Relaxed structures: amorphous Si56Ba31Zr13 oxide

A learned potential made each cell by melting and quenching, and DFT then relaxed it at 0 K.

A cell of the glass, with its volume free (Ba12O64Si21Zr5), relaxed in r2SCAN+rVV10:
102
Lattice="11.5816 0 0 0 11.5816 0 0 0 11.5816" pbc="T T T"
O 2.149 7.411 0.055
Si 0.398 2.317 0.226
O 1.431 10.067 0.274
O 6.05 10.998 0.355
Zr 1.681 5.536 0.629
O 5.481 2.057 0.802
Ba 7.783 5.951 1.19
O 3.843 9.863 1.214
O 5.156 6.845 1.313
Si 9.651 9.066 1.405
Si 6.02 0.715 1.472
O 9.028 3.024 1.464
Si 2.309 10.205 1.644
O 11.1 8.368 1.704
O 7.637 0.632 1.849
O 11.577 2.353 1.839
O 9.69 10.672 1.854
O 8.371 8.327 2.048
O 0.277 5.48 2.151
O 2.094 0.112 2.256
Ba 3.399 2.308 2.315
O 3.03 5.463 2.281
Si 10.141 2.62 2.569
Si 4.538 6.012 2.569
O 5.122 0.26 2.707
Si 8.802 0.045 2.801
O 5.533 4.672 2.794
Ba 5.763 9.207 2.949
O 1.973 9.317 2.963
O 9.659 1.296 3.383
O 10.193 3.86 3.603
Si 11.39 4.993 3.613
O 4.604 6.954 3.879
O 8.226 10.723 4.019
Zr 1.343 11.078 4.093
O 6.274 2.503 4.16
O 1.118 4.157 4.201
Si 6.03 4.135 4.277
Ba 2.029 7.037 4.415
O 1.15 1.497 4.567
O 10.995 6.178 4.606
O 11.211 10.444 4.588
O 7.211 4.992 4.885
O 4.677 4.236 5.248
Ba 9.811 8.35 5.172
Si 1.07 2.94 5.296
O 6.088 11.49 5.281
Si 6.008 1.519 5.44
Si 7.395 10.53 5.414
O 6.963 9.009 5.523
O 2.701 10.685 5.549
O 4.558 1.792 6.055
O 2.42 3.135 6.163
O 11.453 3.014 6.347
Si 3.992 3.289 6.433
O 7.18 1.925 6.52
Ba 5.662 6.496 6.499
O 8.288 11.116 6.646
Ba 9.128 4.127 6.741
Ba 11.067 0.465 6.837
O 2.541 5.893 6.788
O 3.166 8.394 6.768
Si 2.437 9.881 6.899
O 0.829 9.575 6.958
Si 7.845 0.865 7.615
O 10.281 8.322 7.705
Si 2.669 7.114 7.78
O 4.256 3.738 7.915
O 9.197 1.48 8.157
Si 0.135 8.707 8.192
Ba 5.484 9.802 8.243
O 7.282 5.148 8.273
O 2.908 10.486 8.294
O 1.243 7.515 8.476
O 6.849 7.749 8.496
Ba 1.383 3.829 8.578
O 6.818 0.343 8.717
O 1.099 1.048 8.731
O 10.6 4.959 8.745
O 3.84 7.022 8.885
Si 7.312 6.425 9.262
O 0.307 9.664 9.547
Zr 1.814 11.355 9.941
Ba 5.637 3.245 9.997
O 8.778 6.607 10.03
Si 10.137 5.676 10.076
O 6.242 6.081 10.518
O 3.794 11.391 10.584
Ba 8.656 11.48 10.606
O 7.949 2.467 10.684
O 4.947 8.935 10.678
O 11.357 6.462 10.865
Zr 4.338 6.882 10.876
O 10.515 2.059 11.081
O 3.424 5.118 11.147
O 9.598 4.588 11.209
O 1.461 1.204 11.442
Si 9.215 3.031 11.402
O 0.982 3.771 11.402
Zr 0.244 8.432 11.375
O 9.793 9.161 11.355
Si 4.632 10.324 11.43

A cell of the glass, with its volume free (Ba11O63Si21Zr5), relaxed in r2SCAN+rVV10:
100
Lattice="11.7459 0 0 0 11.7459 0 0 0 11.7459" pbc="T T T"
O 3.519 0.067 0.027
O 4.699 2.437 0.038
O 1.325 3.429 0.035
Zr 10.459 0.649 0.441
O 9.7 2.575 0.424
O 2.796 8.536 0.433
Si 6.191 2.861 0.628
Si 4.313 8.875 0.748
O 9.218 6.493 1.013
Si 10.773 6.967 1.185
Zr 7.318 7.277 1.297
O 5.783 4.253 1.418
O 5.292 7.806 1.449
O 6.958 1.808 1.491
Si 3.368 11.566 1.632
O 10.968 8.519 1.687
Ba 6.724 11.175 1.798
O 9.438 11.239 1.75
O 4.167 10.142 1.897
Ba 2.924 3.593 1.999
O 1.797 11.187 1.983
O 11.52 1.163 2.146
O 8.02 8.818 2.223
O 3.902 0.993 2.538
O 11.279 6.089 2.589
Ba 10.078 3.518 2.762
O 6.996 6.032 2.904
Ba 1.804 8.579 2.891
Zr 9.77 9.641 2.939
Si 0.657 0.116 2.978
Si 6.003 4.74 2.989
O 0.954 3.524 3.648
O 11.619 10.573 3.559
O 6.896 3.574 3.713
O 4.594 4.953 3.707
Si 11.077 6.591 4.124
O 1.443 0.898 4.19
O 10.156 7.889 4.212
O 6.252 10.67 4.285
Si 0.888 2.382 4.738
O 8.866 10.243 4.748
O 0.791 6.867 4.807
O 11.023 1.986 4.935
O 10.367 5.369 4.998
Ba 4.074 11.744 5.058
O 8.539 2.574 5.275
Si 7.006 3.22 5.31
Ba 7.918 6.848 5.344
Si 7.379 10.422 5.369
O 2.275 9.637 5.508
O 5.836 2.234 5.838
Si 9.91 2.287 6.069
O 1.625 2.658 6.134
O 6.982 4.58 6.157
Ba 4.236 5.09 6.316
O 7.064 9.1 6.33
Ba 11.431 10.428 6.3
Si 0.899 7.028 6.485
O 7.337 11.634 6.472
Si 10.552 5.132 6.66
O 2.512 7.257 6.713
O 4.509 9.124 6.727
O 9.748 0.949 6.95
O 10.435 3.537 6.926
Si 2.867 8.946 6.858
O 0.385 5.527 7.005
O 11.692 8.113 7.084
O 5.953 6.943 7.281
O 3.726 1.091 7.366
Si 5.886 8.536 7.35
O 9.467 5.93 7.477
Si 8.306 0.514 7.597
Zr 1.873 1.679 7.917
O 0.873 0.13 7.969
Zr 5.469 1.906 7.957
O 7.542 1.761 8.225
O 2.388 9.399 8.288
O 5.033 3.696 8.366
O 8.761 11.053 8.593
Ba 7.302 5.098 8.825
O 6.202 9.115 8.837
O 0.725 2.814 9.255
O 5.238 0.832 9.758
O 9.318 3.607 9.763
Ba 11.402 5.094 9.862
O 2.756 1.765 10.078
Si 8.825 11.117 10.201
Ba 1.296 9.996 10.33
Si 6.498 9.078 10.419
O 8.687 0.959 10.695
Si 1.246 2.275 10.705
Si 4.139 1.247 10.809
O 7.59 10.259 10.801
O 10.254 10.757 10.834
Si 8.7 2.654 10.853
O 7.059 7.665 10.976
O 7.178 3.249 11.105
O 0.495 0.907 11.182
O 5.17 9.534 11.249
O 11.725 6.64 11.724

A cell of the glass, with its volume free (Ba12O64Si21Zr5), relaxed in r2SCAN+rVV10:
102
Lattice="11.7227 0 0 0 11.7227 0 0 0 11.7227" pbc="T T T"
O 11.169 1.968 0.043
O 2.237 8.981 0.152
Ba 7.525 5.327 0.331
O 3.609 5.769 0.344
Si 4.404 11.318 0.355
Si 9.587 2.12 0.471
Si 5.525 2.502 0.647
O 0.383 10.797 0.689
Ba 7.731 11.015 0.661
O 5.235 0.919 0.842
O 2.835 11.561 0.79
O 9.438 3.664 1.035
Si 1.868 10.255 1.107
O 5.051 10.111 1.185
O 4.254 3.327 1.288
O 6.85 2.953 1.395
Ba 1.591 2.288 1.646
Si 4.021 4.933 1.603
O 9.001 6.935 1.576
O 9.34 1.309 1.893
O 5.357 5.625 2.254
O 8.735 9.434 2.441
O 2.781 4.749 2.642
O 2.04 9.968 2.66
Si 8.552 7.878 2.793
Zr 8.597 3.137 2.872
O 1.802 7.288 2.893
O 7.629 4.842 3.324
O 6.97 7.403 3.28
O 0.372 5.018 3.385
Si 1.815 5.8 3.423
Si 6.402 5.876 3.518
O 0.618 1.134 3.64
Ba 4.779 10.205 3.763
Ba 9.849 11.334 3.844
O 7.751 1.776 4.082
O 10.218 3.314 4.167
O 9.405 7.611 4.18
Zr 1.571 8.811 4.296
O 7.094 10.817 4.346
O 3.117 0.44 4.595
Si 11.298 4.383 4.656
Si 1.441 0.416 4.789
O 5.586 5.549 4.881
O 2.358 5.826 4.959
O 0.793 10.646 5.043
O 0.096 7.842 5.233
Si 10.372 7.183 5.367
O 3.119 8.884 5.406
O 10.457 5.549 5.462
Si 7.154 1.843 5.559
O 5.509 1.937 5.616
O 0.714 3.964 5.783
O 3.401 3.574 5.889
Si 7.222 10.765 5.918
Si 2.183 4.68 6.113
O 1.509 1.133 6.295
Zr 3.529 1.484 6.345
O 7.471 3.28 6.289
Zr 5.574 4.117 6.339
O 8.392 9.729 6.332
O 7.8 0.571 6.384
O 5.848 10.506 6.714
O 9.793 7.575 6.839
Ba 4.207 7.52 7.287
Si 9.385 9.051 7.431
O 2.411 5.407 7.501
O 6.309 5.613 7.486
O 10.538 10.092 7.737
O 3.726 0.194 7.8
Ba 9.675 4.423 7.838
Ba 1.336 10.486 7.753
O 4.763 3.21 8.124
Zr 5.395 11.096 8.705
O 6.303 1.203 8.817
O 8.534 8.627 8.752
Ba 9.153 0.572 8.854
Si 6.83 5.418 9.038
O 5.765 8.905 8.952
O 10.987 2.66 9.142
O 7.123 3.743 9.119
Si 5.872 2.689 9.224
O 2.736 8.38 9.327
O 8.32 5.912 9.435
Si 7.246 9.092 9.636
O 7.274 10.727 9.66
Ba 2.753 4.739 9.924
O 0.203 0.315 9.955
O 5.654 5.851 10.022
O 0.434 9.475 10.132
Si 0.189 1.99 10.267
Si 1.587 8.305 10.458
O 4.463 11.063 10.498
O 1.636 2.563 10.599
O 0.845 6.918 10.645
O 5.35 2.817 10.767
Si 11.457 10.761 10.895
Ba 10.002 7.723 11.029
O 9.901 10.52 10.957
O 8.597 1.608 11.07
O 7.367 8.461 11.1
Ba 4.749 7.968 11.366

A cell of the glass, with its volume free (Ba12O64Si21Zr5), relaxed in r2SCAN+rVV10:
102
Lattice="11.5495 0 0 0 11.5495 0 0 0 11.5495" pbc="T T T"
O 7.451 0.187 0.029
Zr 3.718 5.043 0.077
O 2.987 3.164 0.297
O 3.664 0.031 0.449
O 8.073 2.987 0.449
O 1.152 1.322 0.531
Si 7.879 7.267 0.648
O 11.182 8.477 1.143
Zr 8.708 0.972 1.218
Si 2.011 2.516 1.395
Zr 6.789 4.118 1.369
Ba 11.139 5.039 1.469
O 2.2 5.587 1.512
O 7.565 6.005 1.597
O 8.638 8.399 1.572
Ba 5.012 8.866 1.582
O 9.867 10.805 1.789
O 5.6 2.512 1.944
Si 9.968 9.214 1.998
Si 3.461 0.149 2.08
O 4.642 5.504 2.077
O 0.92 3.224 2.279
O 2.88 1.617 2.451
O 9.808 2.233 2.654
Si 3.208 6.112 2.683
O 2.509 10.586 2.665
O 4.956 0.052 2.772
O 3.208 7.68 2.844
O 7.438 0.862 3.006
Si 5.92 1.381 3.038
O 7.702 3.794 3.349
Ba 0.38 0.608 3.353
O 10.366 8.942 3.566
Si 9.087 3.105 3.785
O 5.659 8.291 4.141
O 10.16 4.302 4.221
O 3.094 5.405 4.211
Ba 5.961 5.43 4.424
O 7.977 9.619 4.47
O 5.567 1.906 4.576
O 7.904 6.993 4.894
Ba 3.176 9.352 4.889
Si 9.571 9.483 4.871
Si 7.002 8.358 4.971
O 8.964 2.252 5.215
O 10.007 11.02 5.271
O 0.876 4.722 5.469
Si 2.163 5.729 5.518
Si 10.817 4.803 5.624
O 1.825 7.264 5.67
O 1.008 10.623 5.668
O 3.13 2.477 5.771
Ba 7.317 0.21 5.926
Si 4.679 2.35 5.905
O 10.317 6.216 6.083
O 9.738 8.669 6.228
O 11.288 1.348 6.319
O 5.449 3.741 6.433
Si 11.283 11.216 6.404
Si 9.889 2.191 6.574
O 6.915 8.479 6.596
O 10.465 3.704 6.836
O 2.872 5.235 6.942
Zr 8.6 7.031 6.907
O 5.119 1.218 6.999
O 7.467 5.32 7.207
O 4.261 10.219 7.16
Ba 0.432 8.21 7.524
Si 6.171 4.481 7.742
O 9.013 1.607 7.758
Ba 1.726 2.782 7.79
O 10.956 10.644 7.839
Si 4.705 11.496 7.994
O 5.123 5.738 8.147
Si 3.501 5.73 8.357
O 10.041 6.398 8.664
O 2.974 7.271 8.675
O 8.246 8.115 8.822
O 6.117 11.223 8.773
O 6.537 3.455 8.877
Ba 5.688 8.555 8.921
O 3.557 0.569 9.031
Ba 9.039 3.844 9.53
Ba 8.906 11.008 9.458
O 3.068 4.77 9.56
O 0.868 1.178 9.656
Si 9.394 7.419 9.715
O 3.092 9.491 10.079
Si 2.76 7.924 10.209
O 10.382 8.657 10.175
Zr 2.277 11.404 10.505
O 1.183 7.705 10.617
Ba 5.586 1.735 10.672
O 11.381 3.422 10.814
Si 0.024 1.831 10.911
O 0.686 10.287 11.037
O 8.986 6.632 11.091
O 3.781 7.126 11.141
O 10.137 1.123 11.167
Si 0.12 8.82 11.187
O 5.569 4.424 11.36
O 6.689 7.962 11.416

A cell of the glass, with its volume free (Ba11O63Si21Zr5), relaxed in r2SCAN+rVV10:
100
Lattice="11.6178 0 0 0 11.6178 0 0 0 11.6178" pbc="T T T"
Si 4.079 10.643 0.231
O 11.22 1.385 0.319
Zr 4.454 2.543 0.254
O 7.48 6.271 0.418
Ba 7.853 10.794 0.409
Ba 2.975 7.025 0.545
O 10.859 4.975 0.921
O 4.051 0.434 1.017
O 6.312 1.749 0.977
Si 6.472 5.127 0.99
O 4.196 9.412 1.346
O 8.86 1.879 1.406
Ba 1.248 3.297 1.445
Si 10.403 1.298 1.675
Si 7.457 2.485 1.89
O 7.426 4.147 1.923
O 5.454 6.08 1.887
O 9.296 8.816 2.056
O 10.012 11.329 2.055
O 4.093 2.679 2.175
O 0.336 9.47 2.318
O 6.178 10.818 2.357
O 2.308 5.38 2.609
Si 10.349 9.843 2.636
Ba 9.415 6.282 2.666
Si 4.956 9.819 2.766
Zr 5.13 0.977 2.9
O 11.041 1.992 2.96
O 2.506 7.904 3.196
O 7.003 2.015 3.37
Si 5.645 6.796 3.374
O 5.499 8.418 3.384
Si 1.059 8.595 3.491
O 4.062 10.819 3.662
Si 2.732 6.315 3.802
O 0.017 7.396 3.836
O 7.02 6.381 4.037
O 4.344 6.241 4.216
O 10.257 9.986 4.301
O 1.213 9.586 4.807
Ba 9.431 1.112 4.946
O 5.033 1.348 4.943
Ba 6.279 3.999 5.21
O 2.017 6.231 5.246
O 7.281 11.241 5.221
O 8.819 3.584 5.397
O 9.625 6.132 5.559
Si 11.352 9.905 5.562
Zr 0.029 6.615 5.792
Si 6.09 0.454 5.871
Ba 7.743 8.429 5.915
Si 9.677 4.626 6.219
O 11.337 4.44 6.272
O 11.411 11.306 6.3
Ba 2.598 11.566 6.321
O 11.075 8.537 6.382
O 6.754 1.692 6.803
O 5.146 11.128 6.785
O 6.068 6.199 7.09
Ba 3.469 7.119 7.433
O 0.762 6.399 7.604
O 9.229 4.674 7.808
O 8.885 8.248 8.129
O 6.465 3.837 8.188
Zr 0.749 4.373 8.231
Si 6.873 2.249 8.34
O 1.809 2.494 8.326
Si 6.289 5.451 8.483
O 7.083 10.112 8.541
O 10.925 2.915 8.641
O 3.908 9.501 8.621
O 3.54 0.593 8.716
O 8.451 2.249 8.742
O 2.645 5.001 8.657
O 1.33 10.152 8.716
Si 9.459 3.495 8.927
Zr 5.313 11.025 8.85
Ba 11.293 8.104 9.136
Si 8.346 9.326 9.169
Si 2.979 1.965 9.313
O 6.133 1.266 9.352
O 4.219 3.086 9.434
O 4.931 5.681 9.411
O 7.471 5.994 9.427
Si 2.546 9.496 9.539
Ba 11.404 0.484 9.552
Si 3.736 4.619 9.774
O 9.466 10.286 9.827
O 2.263 7.937 9.884
O 0.102 5.177 9.989
O 9.358 4.07 10.442
O 7.754 8.429 10.505
Si 8.076 6.849 10.632
O 9.689 6.623 10.795
O 2.642 1.878 10.904
O 5.367 10.578 10.88
Si 10.461 5.15 11.018
O 2.753 10.291 10.979
O 3.214 4.568 11.297
O 5.75 4.173 11.579

A cell of the glass, with its volume free (Ba12O62Si21Zr4), relaxed in r2SCAN+rVV10:
99
Lattice="11.7406 0 0 0 11.7406 0 0 0 11.7406" pbc="T T T"
O 1.035 9.61 0.091
O 4.471 4.382 0.219
Ba 8.6 2.118 0.25
Si 0.15 10.917 0.398
O 6.941 11.655 0.441
Ba 5.12 7.243 0.613
O 10.32 10.615 0.669
O 4.443 1.697 0.762
O 8.769 8.5 0.841
O 10.685 6.741 0.933
O 1.794 6.911 1.128
Si 4.82 3.234 1.298
Ba 11.302 4.228 1.28
O 6.458 3.215 1.468
O 5.996 9.46 1.746
Si 9.525 9.683 1.731
O 0.707 11.631 1.82
O 10.491 1.726 1.866
Si 6.761 10.869 1.87
O 8.801 4.318 1.954
O 8.332 10.641 2.326
Si 7.266 4.303 2.448
O 6.621 5.772 2.452
Si 11.647 1.051 2.686
O 4.045 3.428 2.656
O 4.028 7.972 2.865
O 10.372 9.082 2.932
Ba 1.454 9.01 2.978
O 6.061 11.606 3.121
O 1 2.24 3.153
Ba 2.978 5.64 3.161
Ba 9.087 6.731 3.229
Zr 4.946 9.488 3.634
O 3.384 10.557 3.741
O 0.194 4.801 3.798
Ba 3.667 1.318 3.935
O 7.232 3.555 3.92
O 11.156 0.392 4.121
Si 0.757 3.409 4.352
Ba 8.363 11.593 4.826
O 2.193 3.672 5.028
O 6.735 9.511 5.145
O 1.964 7.6 5.31
O 11.447 2.701 5.397
Si 6.726 3.284 5.426
O 5.104 3.123 5.493
Si 11.398 1.062 5.631
O 4.609 8.415 5.622
O 3.943 5.896 5.674
O 9.279 6.26 5.773
O 1.167 0.587 6.032
Si 3.371 7.372 6.031
O 7.341 1.919 6.059
Si 6.127 8.561 6.297
O 7.342 4.5 6.365
O 6.841 7.119 6.462
O 10.186 0.692 6.57
Zr 3.568 4.092 6.602
Ba -0.001 5.914 6.575
Si 7.988 5.97 6.658
O 2.901 2.23 7.229
Si 2.152 0.81 7.323
O 3.279 11.424 7.435
O 3.374 7.637 7.659
Ba 5.39 1.214 7.767
O 6.013 9.252 7.766
O 2.334 5.275 7.88
Ba 9.146 2.643 8.017
O 4.994 4.013 7.989
O 8.455 5.885 8.248
O 11.325 4.082 8.253
O 1.16 0.727 8.644
Si 2.812 6.55 8.769
Si 6.071 8.875 9.375
Ba 2.618 9.911 9.428
O 1.683 7.426 9.53
O 6.794 7.434 9.554
Si 7.731 6.123 9.689
O 7.336 0.98 9.779
Si 11.54 3.972 9.837
O 3.933 6.087 9.836
Zr 4.94 4.376 9.919
O 4.42 2.395 9.963
O 7.022 10.056 10.009
O 6.88 4.807 10.087
Si 1.16 1.244 10.181
O 4.701 8.831 10.162
O 0.968 2.825 10.297
O 10.179 3.369 10.494
O 4.978 11.679 10.486
O 0.311 5.294 10.645
O 10.656 8.146 10.57
Si 6.638 11.522 10.574
O 2.566 0.742 10.866
O 8.684 6.395 10.949
O 0.083 0.324 10.97
Si 4.106 1.228 10.999
Zr 0.673 7.234 11.33
Si 9.668 7.483 11.631
